Relaxed structures from a DFT study of La on W's site in free-standing monolayer 2H-WS2

They can include metastable forms and reference structures, such as a clean host or a free molecule. Learned potentials proposed many of the starting structures, and made any amorphous part.

A slab (LaS72W35, charge +2, net moment 1 μB), relaxed in r2SCAN+rVV10:
108
Lattice="19.0199 0 0 -9.5099 16.4717 0 0 0 19" pbc="T T F"
S -0.006 2.474 7.728
S -7.4 15.239 7.726
S 7.419 15.257 7.724
S 3.145 1.823 7.988
S 15.857 1.841 7.979
S -1.648 4.821 8.011
S 1.643 4.817 8.008
S -6.179 12.643 8.011
S 6.189 12.653 8.006
S 9.516 12.763 7.963
S -4.536 15.488 8.005
S 4.545 15.494 8.003
S 6.372 1.837 8.065
S 9.51 1.83 8.095
S 12.644 1.839 8.063
S 4.779 4.599 8.07
S 7.933 4.58 8.097
S 11.087 4.582 8.098
S 14.24 4.605 8.073
S 6.341 7.319 8.101
S 9.512 7.306 8.099
S 12.681 7.32 8.105
S -3.185 7.382 8.112
S 0 7.423 8.101
S 3.186 7.381 8.109
S -4.712 10.025 8.109
S 4.716 10.028 8.103
S 7.91 10.019 8.066
S 11.114 10.019 8.071
S -1.57 10.077 8.128
S 1.573 10.078 8.125
S -3.089 12.762 8.097
S 0.002 12.794 8.122
S 3.095 12.765 8.092
S -1.532 15.54 8.103
S 1.536 15.541 8.101
La 0.017 0.024 8.72
W -1.608 2.966 9.482
W 1.6 2.972 9.491
W -7.788 13.601 9.471
W 7.797 13.612 9.469
W -6.155 16.372 9.494
W 6.17 16.385 9.485
W 6.393 0.003 9.64
W 12.63 0.005 9.637
W 4.747 2.737 9.593
W 14.269 2.74 9.592
W 3.203 5.542 9.646
W 0 5.58 9.619
W 6.316 10.929 9.641
W 12.71 10.925 9.648
W 9.51 10.969 9.59
W -4.686 13.684 9.614
W 4.693 13.687 9.608
W 9.512 0.008 9.676
W 7.93 2.746 9.655
W 11.09 2.747 9.656
W -3.204 5.546 9.65
W 6.345 5.492 9.659
W 9.51 5.487 9.667
W 12.675 5.494 9.662
W 4.766 8.234 9.683
W 7.927 8.224 9.66
W 11.094 8.223 9.663
W 14.256 8.233 9.689
W -1.59 8.267 9.694
W 1.593 8.268 9.692
W -3.151 10.965 9.692
W 0.002 10.984 9.706
W 3.156 10.967 9.687
W -1.558 13.717 9.687
W 1.565 13.718 9.684
S 0.002 1.938 10.881
S -7.85 15.518 10.875
S 7.864 15.525 10.867
S 3.085 1.787 11.041
S 15.931 1.794 11.038
S 9.514 12.876 11.04
S 6.314 1.843 11.194
S 9.51 1.844 11.235
S 12.704 1.842 11.195
S 4.756 4.541 11.197
S 14.263 4.542 11.199
S -1.592 4.635 11.173
S 1.592 4.642 11.176
S 7.923 4.571 11.227
S 11.095 4.571 11.228
S 0.002 7.345 11.245
S 3.185 7.332 11.249
S 6.356 7.31 11.24
S 9.509 7.316 11.232
S 12.664 7.31 11.245
S 4.76 10.057 11.247
S 7.947 10.075 11.198
S 11.072 10.074 11.2
S -6.313 12.785 11.159
S -3.156 12.805 11.24
S 3.164 12.808 11.235
S 6.32 12.788 11.153
S -4.703 15.531 11.171
S 4.715 15.537 11.16
S -1.573 15.565 11.241
S 1.58 15.565 11.24
S -3.182 7.333 11.254
S -4.755 10.055 11.254
S -1.582 10.072 11.276
S 1.589 10.073 11.273
S 0.004 12.814 11.271

A slab (LaS72W35, net moment 1 μB), relaxed in r2SCAN+rVV10:
108
Lattice="19.0199 0 0 -9.5099 16.4717 0 0 0 19" pbc="T T F"
S -0.006 2.258 7.832
S -7.524 15.328 7.829
S 7.553 15.352 7.832
S 3.171 1.822 7.996
S 6.366 1.836 8.009
S 9.513 1.834 8.021
S 12.656 1.838 8.008
S 15.84 1.839 7.99
S 4.774 4.59 8.006
S 7.934 4.579 8.019
S 11.09 4.581 8.02
S 14.249 4.596 8.008
S -1.625 4.737 7.981
S 1.624 4.733 7.976
S 6.346 7.32 8.018
S 9.514 7.315 8.019
S 12.68 7.32 8.021
S -3.176 7.364 8.017
S 0.003 7.388 8.012
S 3.182 7.362 8.015
S -4.716 10.035 8.019
S 4.728 10.039 8.015
S 7.924 10.047 8.006
S 11.105 10.045 8.009
S -1.568 10.072 8.026
S 1.578 10.073 8.024
S -6.206 12.69 7.978
S 6.225 12.703 7.976
S -3.103 12.775 8.016
S 0.006 12.798 8.026
S 3.116 12.779 8.012
S 9.52 12.819 7.996
S -4.581 15.505 7.978
S -1.536 15.543 8.019
S 1.547 15.544 8.017
S 4.597 15.515 7.981
La -9.484 16.459 9.27
W -1.61 2.914 9.511
W 1.603 2.919 9.514
W -7.766 13.609 9.515
W 7.786 13.628 9.514
W -6.157 16.397 9.515
W 6.184 16.413 9.511
W 9.515 0.003 9.592
W 12.618 -0.001 9.576
W 4.761 2.748 9.554
W 7.933 2.75 9.582
W 11.091 2.752 9.583
W 14.259 2.751 9.555
W -3.197 5.549 9.575
W 3.2 5.543 9.572
W 6.348 5.494 9.58
W 9.512 5.492 9.585
W 12.674 5.495 9.583
W 0.003 5.572 9.563
W -4.753 8.234 9.592
W 4.76 8.236 9.588
W 7.929 8.231 9.58
W 11.097 8.23 9.582
W -1.583 8.26 9.594
W 1.592 8.261 9.592
W -6.299 10.928 9.577
W 6.312 10.934 9.572
W -3.143 10.964 9.595
W 0.006 10.981 9.601
W 3.154 10.967 9.592
W 9.513 10.979 9.555
W -4.675 13.683 9.567
W -1.554 13.716 9.595
W 1.567 13.717 9.594
W 4.688 13.688 9.563
W -3.1 16.467 9.577
S 3.139 1.806 11.053
S 6.339 1.84 11.134
S 12.683 1.841 11.135
S 15.879 1.816 11.055
S 0 2.074 11.07
S 4.763 4.569 11.132
S 7.928 4.578 11.147
S 11.094 4.579 11.149
S 14.26 4.572 11.135
S -1.606 4.668 11.125
S 1.608 4.67 11.127
S 6.351 7.317 11.149
S 9.512 7.321 11.147
S 7.937 10.067 11.133
S 11.088 10.066 11.134
S -6.256 12.74 11.134
S 6.272 12.748 11.128
S 9.518 12.855 11.053
S -7.69 15.424 11.08
S 7.716 15.44 11.07
S -4.649 15.524 11.134
S 4.667 15.532 11.125
S 9.513 1.841 11.153
S -3.174 7.344 11.161
S 3.183 7.342 11.156
S 12.674 7.317 11.153
S 0.005 7.357 11.157
S -4.733 10.045 11.161
S 4.745 10.049 11.156
S -1.572 10.067 11.17
S 1.586 10.068 11.168
S -3.128 12.79 11.16
S 0.008 12.804 11.171
S 3.144 12.793 11.157
S -1.553 15.553 11.161
S 1.565 15.553 11.161

A slab (LaS72W35, net moment 3 μB), relaxed in r2SCAN+rVV10:
108
Lattice="19.0199 0 0 -9.5099 16.4717 0 0 0 19" pbc="T T F"
S 6.349 1.838 7.936
S 9.511 1.837 7.932
S 12.673 1.838 7.935
S 0.001 2.172 7.859
S 4.766 4.579 7.936
S 7.93 4.578 7.935
S 11.092 4.578 7.935
S 14.256 4.579 7.935
S -1.612 4.701 7.92
S 1.614 4.7 7.92
S 6.346 7.318 7.932
S 9.511 7.317 7.935
S 12.676 7.318 7.932
S -3.178 7.352 7.928
S 0.001 7.372 7.926
S 3.18 7.351 7.928
S -4.732 10.043 7.927
S 4.734 10.043 7.928
S -1.576 10.071 7.925
S 1.578 10.071 7.925
S 7.928 10.056 7.936
S 11.094 10.056 7.936
S -6.245 12.725 7.92
S 6.247 12.725 7.92
S -3.125 12.786 7.926
S 0.001 12.802 7.925
S 3.127 12.786 7.926
S -7.628 15.386 7.859
S 7.631 15.386 7.859
S -4.632 15.519 7.92
S -1.553 15.55 7.928
S 1.555 15.549 7.927
S 4.634 15.519 7.92
S 3.15 1.818 7.971
S 15.872 1.819 7.97
S 9.511 12.836 7.97
La 0.001 0 9.499
W 9.511 0.003 9.498
W 4.759 2.747 9.5
W 7.931 2.749 9.498
W 11.091 2.749 9.498
W 14.263 2.748 9.499
W -1.604 2.924 9.5
W 1.606 2.924 9.5
W -3.194 5.543 9.498
W 3.196 5.542 9.499
W 6.347 5.494 9.498
W 9.511 5.491 9.498
W 12.675 5.494 9.498
W 0.001 5.57 9.498
W 4.759 8.235 9.498
W 7.926 8.23 9.498
W 11.096 8.23 9.498
W 14.263 8.235 9.498
W -1.587 8.261 9.497
W 1.589 8.261 9.497
W -6.307 10.934 9.498
W 6.309 10.934 9.498
W -3.149 10.966 9.497
W 0.001 10.981 9.496
W 3.151 10.966 9.497
W 9.511 10.978 9.499
W -7.78 13.62 9.5
W 7.782 13.62 9.5
W -4.686 13.687 9.498
W -1.561 13.717 9.497
W 1.563 13.717 9.497
W 4.688 13.687 9.498
W -6.174 16.4 9.5
W 6.177 16.4 9.499
W -3.111 16.468 9.499
W 3.114 16.468 9.498
S 3.15 1.818 11.029
S 15.872 1.818 11.029
S 9.511 12.836 11.029
S 6.35 1.838 11.062
S 9.511 1.836 11.064
S 12.672 1.838 11.062
S 0.001 2.171 11.141
S 4.767 4.58 11.062
S 7.93 4.578 11.062
S 11.092 4.578 11.062
S 14.255 4.58 11.062
S -1.612 4.702 11.077
S 1.614 4.702 11.078
S 6.346 7.318 11.064
S 9.511 7.317 11.062
S 12.676 7.318 11.064
S -3.178 7.353 11.068
S 0.001 7.373 11.069
S 3.18 7.353 11.068
S -4.731 10.043 11.068
S 4.733 10.043 11.068
S -1.575 10.071 11.069
S 1.577 10.071 11.069
S 7.928 10.055 11.062
S 11.094 10.055 11.062
S -6.244 12.724 11.077
S 6.246 12.724 11.077
S -3.124 12.785 11.069
S 0.001 12.802 11.069
S 3.126 12.786 11.069
S -7.629 15.387 11.141
S 7.631 15.387 11.141
S -4.63 15.518 11.078
S -1.552 15.548 11.068
S 1.555 15.549 11.068
S 4.633 15.518 11.077

A slab (LaS72W35, net moment 1 μB), relaxed in r2SCAN+rVV10:
108
Lattice="19.0199 0 0 -9.5099 16.4717 0 0 0 19" pbc="T T F"
S -7.548 15.34 7.848
S -0.008 2.236 7.851
S 7.571 15.363 7.851
S 3.164 1.82 7.998
S 6.359 1.837 7.998
S 9.51 1.835 8.006
S 12.657 1.839 7.997
S 15.843 1.836 7.993
S 4.769 4.588 7.996
S 7.93 4.579 8.005
S 11.088 4.581 8.005
S 14.247 4.593 7.997
S -1.626 4.729 7.975
S 1.619 4.726 7.97
S 6.344 7.32 8.004
S 9.51 7.316 8.005
S 12.677 7.32 8.006
S -3.179 7.362 8.002
S 0 7.384 7.998
S 3.179 7.36 8.001
S -4.722 10.037 8.003
S 4.727 10.041 8.001
S 7.923 10.05 7.995
S 11.1 10.048 7.998
S -1.572 10.072 8.008
S 1.576 10.073 8.007
S -6.216 12.697 7.971
S 6.228 12.709 7.97
S -3.109 12.778 8.001
S 0.003 12.799 8.008
S 3.117 12.781 7.998
S 9.517 12.823 7.998
S -4.593 15.508 7.971
S -1.542 15.544 8.003
S 1.546 15.545 8.002
S 4.604 15.517 7.975
La -9.487 16.46 9.336
W 4.758 2.748 9.549
W 14.256 2.751 9.549
W -1.613 2.915 9.517
W 1.601 2.92 9.519
W 9.51 10.979 9.548
W -7.769 13.61 9.52
W 7.783 13.628 9.519
W -6.159 16.397 9.52
W 6.181 16.413 9.517
W 9.512 0.004 9.576
W 12.615 -0.001 9.564
W 7.931 2.75 9.568
W 11.088 2.752 9.569
W -3.2 5.549 9.564
W 3.197 5.543 9.561
W 6.346 5.494 9.567
W 9.509 5.493 9.57
W 12.671 5.495 9.569
W 0 5.572 9.555
W -4.756 8.234 9.576
W 4.757 8.236 9.572
W 7.926 8.231 9.567
W 11.094 8.23 9.569
W -1.586 8.261 9.577
W 1.589 8.261 9.575
W -6.302 10.928 9.565
W 6.309 10.934 9.561
W -3.146 10.964 9.578
W 0.003 10.981 9.582
W 3.151 10.967 9.575
W -4.678 13.683 9.558
W -1.557 13.716 9.578
W 1.564 13.717 9.577
W 4.685 13.688 9.555
W -3.103 16.467 9.565
S 3.14 1.808 11.055
S 6.34 1.84 11.123
S 9.51 1.841 11.138
S 12.676 1.84 11.125
S 15.871 1.82 11.058
S -0.004 2.098 11.093
S 4.761 4.572 11.123
S 7.926 4.579 11.133
S 11.09 4.58 11.134
S 14.255 4.575 11.125
S -1.611 4.678 11.12
S 1.607 4.679 11.123
S -3.178 7.347 11.145
S 3.18 7.345 11.141
S 6.347 7.318 11.135
S 9.509 7.32 11.133
S 12.672 7.318 11.138
S 0.002 7.362 11.143
S -4.734 10.044 11.146
S 4.74 10.047 11.141
S 7.932 10.064 11.122
S 11.088 10.063 11.123
S -6.252 12.733 11.128
S 6.263 12.742 11.123
S -3.128 12.788 11.145
S 3.137 12.791 11.143
S 9.515 12.85 11.055
S -7.672 15.412 11.103
S 7.692 15.429 11.093
S -4.642 15.522 11.128
S 4.654 15.53 11.12
S -1.554 15.552 11.146
S 1.56 15.552 11.145
S -1.575 10.068 11.152
S 1.582 10.069 11.151
S 0.004 12.803 11.152

A slab (LaS72W35, charge +1, net moment 2 μB), relaxed in r2SCAN+rVV10:
108
Lattice="19.0199 0 0 -9.5099 16.4717 0 0 0 19" pbc="T T F"
S 0.001 2.385 7.761
S -7.443 15.279 7.761
S 7.446 15.28 7.761
S 3.183 1.837 7.978
S 6.378 1.838 8.045
S 12.646 1.838 8.045
S 15.842 1.836 7.98
S 4.781 4.604 8.045
S 14.242 4.603 8.045
S -1.636 4.786 7.995
S 1.639 4.785 7.995
S 7.914 10.032 8.045
S 11.109 10.031 8.045
S -6.184 12.662 7.995
S 6.187 12.662 7.995
S 9.512 12.799 7.978
S -4.546 15.498 7.995
S 4.548 15.498 7.996
S 9.512 1.831 8.074
S 7.936 4.581 8.071
S 11.087 4.581 8.071
S 6.342 7.321 8.074
S 9.511 7.311 8.071
S 12.681 7.321 8.073
S -3.18 7.376 8.075
S 0.002 7.41 8.068
S 3.183 7.376 8.075
S -4.712 10.029 8.075
S 4.715 10.029 8.075
S -1.569 10.075 8.093
S 1.572 10.075 8.093
S -3.092 12.768 8.069
S 0.002 12.795 8.093
S 3.095 12.767 8.069
S -1.531 15.54 8.075
S 1.534 15.54 8.076
La 0.003 0 8.924
W -1.604 2.939 9.486
W 1.609 2.936 9.486
W -7.769 13.612 9.486
W 7.772 13.613 9.486
W -6.162 16.396 9.486
W 6.164 16.393 9.487
W 6.404 0 9.618
W 12.618 0.001 9.618
W 4.759 2.747 9.574
W 14.265 2.747 9.575
W 7.933 2.75 9.632
W 11.091 2.75 9.632
W -3.2 5.545 9.618
W 3.203 5.545 9.618
W 6.349 5.494 9.632
W 9.511 5.491 9.639
W 12.674 5.494 9.632
W 0.002 5.576 9.595
W 7.928 8.229 9.632
W 11.096 8.228 9.632
W -6.307 10.927 9.618
W 6.31 10.927 9.618
W 9.511 10.979 9.575
W -4.68 13.685 9.595
W 4.683 13.684 9.595
W 9.511 0.007 9.652
W 4.762 8.233 9.652
W 14.261 8.233 9.652
W -1.588 8.262 9.658
W 1.591 8.262 9.658
W -3.148 10.965 9.658
W 0.001 10.982 9.673
W 3.151 10.965 9.658
W -1.559 13.718 9.658
W 1.562 13.717 9.658
S 0.001 1.978 10.94
S -7.796 15.484 10.941
S 7.799 15.484 10.94
S 3.114 1.797 11.038
S 15.911 1.797 11.038
S 9.512 12.878 11.038
S -1.597 4.642 11.149
S 1.6 4.64 11.148
S -6.289 12.768 11.148
S 6.292 12.768 11.148
S -4.691 15.536 11.148
S 4.693 15.536 11.149
S 6.324 1.843 11.173
S 9.512 1.846 11.209
S 12.699 1.844 11.173
S 4.759 4.554 11.173
S 7.927 4.576 11.201
S 11.096 4.576 11.201
S 14.264 4.554 11.173
S -3.18 7.333 11.218
S 0.002 7.344 11.212
S 3.183 7.333 11.218
S 6.355 7.314 11.209
S 9.511 7.321 11.201
S 12.668 7.314 11.209
S -4.749 10.051 11.218
S -1.581 10.068 11.239
S 1.584 10.068 11.239
S 4.752 10.051 11.218
S 7.946 10.075 11.173
S 11.077 10.075 11.173
S -3.149 12.801 11.212
S 0.001 12.809 11.239
S 3.152 12.8 11.213
S -1.568 15.561 11.218
S 1.571 15.561 11.218

A slab (LaS72W35, charge +1), relaxed in r2SCAN+rVV10:
108
Lattice="19.0199 0 0 -9.5099 16.4717 0 0 0 19" pbc="T T F"
S -0.003 2.391 7.759
S -7.449 15.281 7.756
S 7.442 15.28 7.759
S 3.193 1.84 7.975
S 6.38 1.836 8.048
S 12.65 1.837 8.049
S 15.86 1.827 7.991
S 4.782 4.605 8.047
S -1.636 4.794 7.998
S 1.64 4.781 7.996
S 7.914 10.029 8.047
S 11.111 10.03 8.049
S -6.19 12.667 8
S 6.19 12.661 7.996
S 9.515 12.788 7.976
S -4.557 15.5 7.999
S 4.542 15.493 7.997
S 9.512 1.831 8.077
S 7.937 4.58 8.073
S 11.09 4.58 8.076
S 14.244 4.599 8.05
S 6.343 7.32 8.076
S 9.512 7.309 8.074
S 12.682 7.32 8.077
S -3.182 7.377 8.081
S 0.002 7.411 8.072
S 3.183 7.376 8.076
S -4.714 10.032 8.08
S 4.714 10.028 8.076
S -1.571 10.077 8.097
S 1.57 10.075 8.096
S -3.097 12.77 8.074
S -0.002 12.795 8.097
S 3.093 12.766 8.07
S -1.535 15.54 8.079
S 1.532 15.54 8.08
La 0.006 0.001 8.918
W 1.617 2.928 9.484
W -1.593 2.955 9.493
W -7.782 13.614 9.489
W 7.783 13.61 9.483
W -6.172 16.407 9.489
W 6.157 16.375 9.492
W 6.4 -0.001 9.621
W 12.619 0.001 9.622
W 4.762 2.748 9.576
W 11.092 2.748 9.636
W 14.271 2.742 9.58
W 7.934 2.75 9.635
W -3.201 5.544 9.623
W 3.202 5.546 9.619
W 6.35 5.493 9.634
W 9.512 5.49 9.642
W 12.677 5.493 9.636
W 0.003 5.577 9.598
W 7.928 8.228 9.634
W 11.096 8.227 9.636
W -6.309 10.93 9.623
W 6.309 10.926 9.619
W 9.511 10.975 9.577
W -4.687 13.688 9.6
W 4.682 13.682 9.597
W 9.508 0.006 9.655
W 4.761 8.233 9.653
W 14.259 8.235 9.656
W -1.587 8.264 9.662
W 1.591 8.263 9.66
W -3.151 10.966 9.662
W 0 10.982 9.676
W 3.151 10.964 9.66
W -1.562 13.718 9.662
W 1.56 13.716 9.661
S -0.002 1.979 10.941
S -7.812 15.492 10.946
S 7.796 15.485 10.938
S 3.12 1.802 11.043
S 15.923 1.79 11.037
S 9.511 12.871 11.042
S 1.601 4.635 11.148
S 6.297 12.768 11.147
S 6.325 1.843 11.175
S 9.512 1.845 11.212
S 12.702 1.843 11.177
S 4.759 4.556 11.174
S 7.927 4.576 11.203
S 11.097 4.575 11.203
S 14.266 4.55 11.178
S -1.594 4.651 11.156
S -3.18 7.335 11.221
S 0.003 7.345 11.216
S 3.182 7.332 11.22
S 6.355 7.313 11.21
S 9.511 7.32 11.204
S 12.668 7.313 11.213
S -4.751 10.054 11.223
S -1.583 10.069 11.244
S 1.584 10.068 11.242
S 4.752 10.051 11.22
S 7.944 10.074 11.175
S 11.076 10.074 11.176
S -6.297 12.774 11.151
S -3.153 12.803 11.216
S -0.001 12.809 11.243
S 3.151 12.798 11.215
S -4.701 15.54 11.151
S 4.687 15.528 11.155
S -1.572 15.561 11.221
S 1.569 15.56 11.22

A slab (LaS72W35, charge +1, net moment 2 μB), relaxed in r2SCAN+rVV10:
108
Lattice="19.0199 0 0 -9.5099 16.4717 0 0 0 19" pbc="T T F"
S 6.327 1.843 7.828
S 9.514 1.846 7.793
S 12.701 1.843 7.829
S 4.762 4.555 7.828
S 7.93 4.576 7.801
S 11.099 4.576 7.801
S 14.267 4.555 7.829
S -3.177 7.333 7.784
S 0.004 7.345 7.789
S 3.185 7.333 7.784
S 6.357 7.314 7.793
S 9.514 7.321 7.801
S 12.671 7.314 7.793
S -4.746 10.051 7.784
S -1.578 10.068 7.763
S 1.587 10.068 7.763
S 4.754 10.051 7.784
S 7.949 10.075 7.828
S 11.08 10.075 7.828
S -3.145 12.8 7.789
S 0.004 12.809 7.763
S 3.154 12.8 7.789
S -1.564 15.561 7.785
S 1.573 15.561 7.785
S -1.594 4.642 7.852
S 1.602 4.642 7.852
S -6.285 12.767 7.852
S 6.293 12.767 7.852
S -4.686 15.535 7.852
S 4.695 15.536 7.852
S 3.116 1.797 7.962
S 15.911 1.798 7.962
S 9.514 12.879 7.962
S 0.004 1.979 8.058
S -7.791 15.482 8.058
S 7.801 15.483 8.058
W -1.585 8.263 9.345
W 1.593 8.262 9.344
W -3.145 10.965 9.345
W 0.004 10.982 9.33
W 3.154 10.965 9.344
W -1.556 13.717 9.345
W 1.565 13.717 9.345
W 6.407 0.001 9.384
W 9.514 0.006 9.351
W 12.621 0.001 9.384
W 4.761 2.747 9.426
W 14.267 2.747 9.426
W 7.935 2.75 9.37
W 11.093 2.751 9.37
W -3.197 5.545 9.384
W 3.206 5.545 9.383
W 6.351 5.494 9.37
W 9.514 5.491 9.363
W 12.677 5.494 9.37
W 0.004 5.576 9.406
W 4.764 8.233 9.35
W 7.93 8.229 9.37
W 11.098 8.229 9.37
W 14.264 8.233 9.351
W -6.304 10.927 9.384
W 6.313 10.927 9.383
W 9.514 10.98 9.426
W -4.677 13.684 9.406
W 4.686 13.685 9.406
W -1.603 2.938 9.513
W 1.611 2.938 9.512
W -7.765 13.612 9.513
W 7.773 13.613 9.513
W -6.158 16.394 9.513
W 6.167 16.395 9.513
La 0.004 0.001 10.072
S 9.514 1.832 10.929
S 7.938 4.581 10.931
S 11.09 4.581 10.931
S 6.345 7.321 10.928
S 9.514 7.311 10.931
S 12.683 7.321 10.928
S -3.177 7.375 10.927
S 0.004 7.409 10.933
S 3.186 7.375 10.927
S -4.71 10.029 10.927
S 4.718 10.03 10.927
S -1.566 10.075 10.909
S 1.575 10.075 10.909
S -3.089 12.768 10.933
S 0.004 12.795 10.909
S 3.098 12.768 10.933
S -1.528 15.54 10.927
S 1.537 15.54 10.927
S 3.184 1.837 11.021
S 6.38 1.838 10.956
S 12.648 1.838 10.956
S 15.843 1.837 11.021
S 4.783 4.603 10.956
S 14.245 4.604 10.956
S -1.633 4.785 11.005
S 1.642 4.785 11.005
S 7.918 10.032 10.956
S 11.111 10.032 10.956
S -6.181 12.662 11.005
S 6.19 12.662 11.005
S 9.514 12.8 11.021
S -4.544 15.498 11.005
S 4.552 15.498 11.006
S 0.005 2.384 11.237
S -7.441 15.28 11.236
S 7.45 15.28 11.237

A slab (LaS72W35, charge +1, net moment 2 μB), relaxed in HSE06:
108
Lattice="18.9535 0 0 -9.4768 16.4142 0 0 0 19" pbc="T T F"
S -0.001 2.386 7.764
S -7.407 15.22 7.763
S 7.41 15.222 7.764
S 3.177 1.832 7.981
S 15.782 1.831 7.983
S -1.632 4.773 7.999
S 1.633 4.77 7.998
S -6.159 12.614 7.999
S 6.162 12.614 7.998
S 9.48 12.747 7.981
S -4.527 15.441 7.999
S 4.527 15.441 7.999
S 6.358 1.83 8.051
S 9.478 1.823 8.081
S 12.598 1.83 8.051
S 4.765 4.589 8.05
S 7.908 4.564 8.077
S 11.048 4.564 8.078
S 14.191 4.588 8.051
S 3.171 7.35 8.08
S 6.32 7.294 8.08
S 9.478 7.283 8.077
S 12.637 7.294 8.081
S -3.17 7.35 8.082
S 0.001 7.384 8.073
S -4.695 9.993 8.082
S -1.564 10.039 8.1
S 1.566 10.039 8.1
S 4.697 9.993 8.081
S 7.885 9.993 8.05
S 11.071 9.993 8.051
S -3.08 12.721 8.075
S 0.001 12.749 8.1
S 3.082 12.721 8.074
S -1.525 15.484 8.082
S 1.526 15.484 8.082
La -9.473 16.412 8.908
W -1.598 2.931 9.483
W 1.602 2.927 9.482
W -7.74 13.562 9.483
W 7.743 13.563 9.482
W -6.138 16.336 9.483
W 6.139 16.332 9.483
W 6.382 -0.002 9.619
W 12.573 -0.001 9.619
W 4.745 2.738 9.574
W 7.905 2.74 9.634
W 11.051 2.74 9.634
W 14.212 2.737 9.575
W -3.189 5.526 9.619
W 3.191 5.526 9.617
W 6.327 5.473 9.633
W 9.478 5.471 9.641
W 12.63 5.473 9.634
W 0.001 5.557 9.595
W 7.9 8.198 9.633
W 11.056 8.198 9.634
W -6.284 10.888 9.619
W 6.287 10.888 9.618
W 9.478 10.936 9.575
W -4.663 13.635 9.596
W 4.665 13.635 9.595
W 9.478 0.005 9.654
W -1.582 8.232 9.659
W 1.585 8.232 9.659
W 4.744 8.204 9.653
W 14.212 8.204 9.654
W -3.137 10.926 9.66
W 0.001 10.942 9.674
W 3.14 10.926 9.659
W -1.554 13.668 9.66
W 1.556 13.668 9.66
S 0 1.97 10.928
S -7.77 15.429 10.93
S 7.771 15.429 10.929
S 3.102 1.789 11.028
S 15.856 1.788 11.028
S 9.478 12.833 11.029
S -1.591 4.624 11.144
S 1.593 4.622 11.142
S -6.268 12.724 11.144
S 6.271 12.723 11.142
S -4.676 15.481 11.144
S 4.677 15.48 11.144
S 6.301 1.836 11.169
S 9.478 1.838 11.206
S 12.655 1.836 11.17
S 4.741 4.537 11.168
S 14.214 4.537 11.17
S 7.899 4.559 11.198
S 11.057 4.559 11.199
S -3.169 7.306 11.215
S 0.002 7.316 11.209
S 3.171 7.306 11.214
S 6.332 7.287 11.205
S 9.478 7.294 11.198
S 12.624 7.287 11.206
S -4.733 10.015 11.215
S -1.576 10.031 11.236
S 1.579 10.031 11.236
S 4.735 10.015 11.214
S 7.918 10.039 11.169
S 11.038 10.039 11.169
S -3.139 12.755 11.21
S 0.001 12.763 11.237
S 3.141 12.754 11.209
S -1.563 15.505 11.215
S 1.565 15.505 11.215

A slab (LaS72W35, charge +1), relaxed in HSE06:
108
Lattice="18.9535 0 0 -9.4768 16.4142 0 0 0 19" pbc="T T F"
S -7.421 15.228 7.749
S 0.004 2.41 7.755
S 7.393 15.208 7.755
S 3.195 1.844 7.978
S 15.819 1.811 8.009
S -1.629 4.787 8.008
S 1.639 4.775 8.009
S -6.173 12.626 8.009
S 6.162 12.609 8.008
S 9.478 12.725 7.978
S -4.543 15.448 8.008
S 4.518 15.433 8.008
S 6.364 1.83 8.061
S 9.481 1.823 8.093
S 12.608 1.83 8.065
S 4.768 4.595 8.063
S 7.911 4.565 8.09
S 11.052 4.563 8.092
S 14.197 4.581 8.065
S 6.32 7.295 8.096
S 9.479 7.282 8.09
S 12.639 7.293 8.093
S -3.171 7.353 8.097
S 0.003 7.39 8.088
S 3.173 7.353 8.096
S -4.698 9.998 8.093
S -1.566 10.043 8.114
S 1.564 10.041 8.115
S 4.695 9.991 8.096
S 7.882 9.988 8.063
S 11.074 9.989 8.061
S -3.088 12.726 8.086
S 3.079 12.718 8.088
S -0.003 12.751 8.114
S -1.531 15.485 8.093
S 1.525 15.485 8.097
La 18.946 0.006 8.875
W 1.62 2.92 9.479
W -1.577 2.96 9.501
W -7.766 13.571 9.484
W 7.759 13.552 9.479
W 6.126 16.301 9.501
W -6.159 16.355 9.484
W 6.375 0 9.629
W 12.577 0 9.633
W 4.751 2.741 9.583
W 7.908 2.741 9.646
W 11.056 2.737 9.647
W 14.224 2.732 9.59
W -3.188 5.524 9.633
W 3.192 5.53 9.632
W 6.33 5.474 9.648
W 12.635 5.472 9.647
W 0.003 5.561 9.607
W 7.901 8.197 9.648
W 11.057 8.196 9.646
W -6.288 10.894 9.629
W 6.284 10.886 9.632
W 9.479 10.93 9.584
W -4.675 13.643 9.604
W 4.663 13.632 9.607
W 9.473 0.005 9.666
W 9.48 5.47 9.655
W -1.582 8.237 9.674
W 1.586 8.235 9.675
W 4.744 8.205 9.67
W 14.209 8.209 9.667
W -3.142 10.931 9.672
W -0.002 10.945 9.689
W 3.139 10.925 9.674
W -1.56 13.671 9.672
W 1.553 13.667 9.673
S -0.003 1.964 10.924
S 7.776 15.436 10.924
S -7.809 15.452 10.925
S 3.109 1.797 11.037
S 15.878 1.776 11.034
S 9.476 12.824 11.037
S 1.595 4.612 11.15
S -6.287 12.739 11.146
S 6.281 12.728 11.15
S -4.698 15.491 11.146
S 6.303 1.835 11.18
S 9.48 1.838 11.219
S 12.663 1.836 11.183
S 4.743 4.539 11.181
S 14.219 4.531 11.183
S -1.585 4.638 11.165
S 7.902 4.559 11.212
S 11.061 4.557 11.21
S -3.17 7.31 11.227
S 0.003 7.32 11.224
S 3.171 7.307 11.231
S 6.334 7.287 11.22
S 9.48 7.293 11.212
S 12.626 7.287 11.219
S -4.738 10.023 11.227
S 4.735 10.016 11.231
S 7.918 10.038 11.181
S 11.04 10.039 11.18
S -3.15 12.762 11.22
S 3.14 12.753 11.224
S -1.572 15.508 11.227
S 1.562 15.506 11.227
S 4.669 15.469 11.164
S -1.581 10.036 11.25
S 1.577 10.034 11.251
S -0.004 12.767 11.25
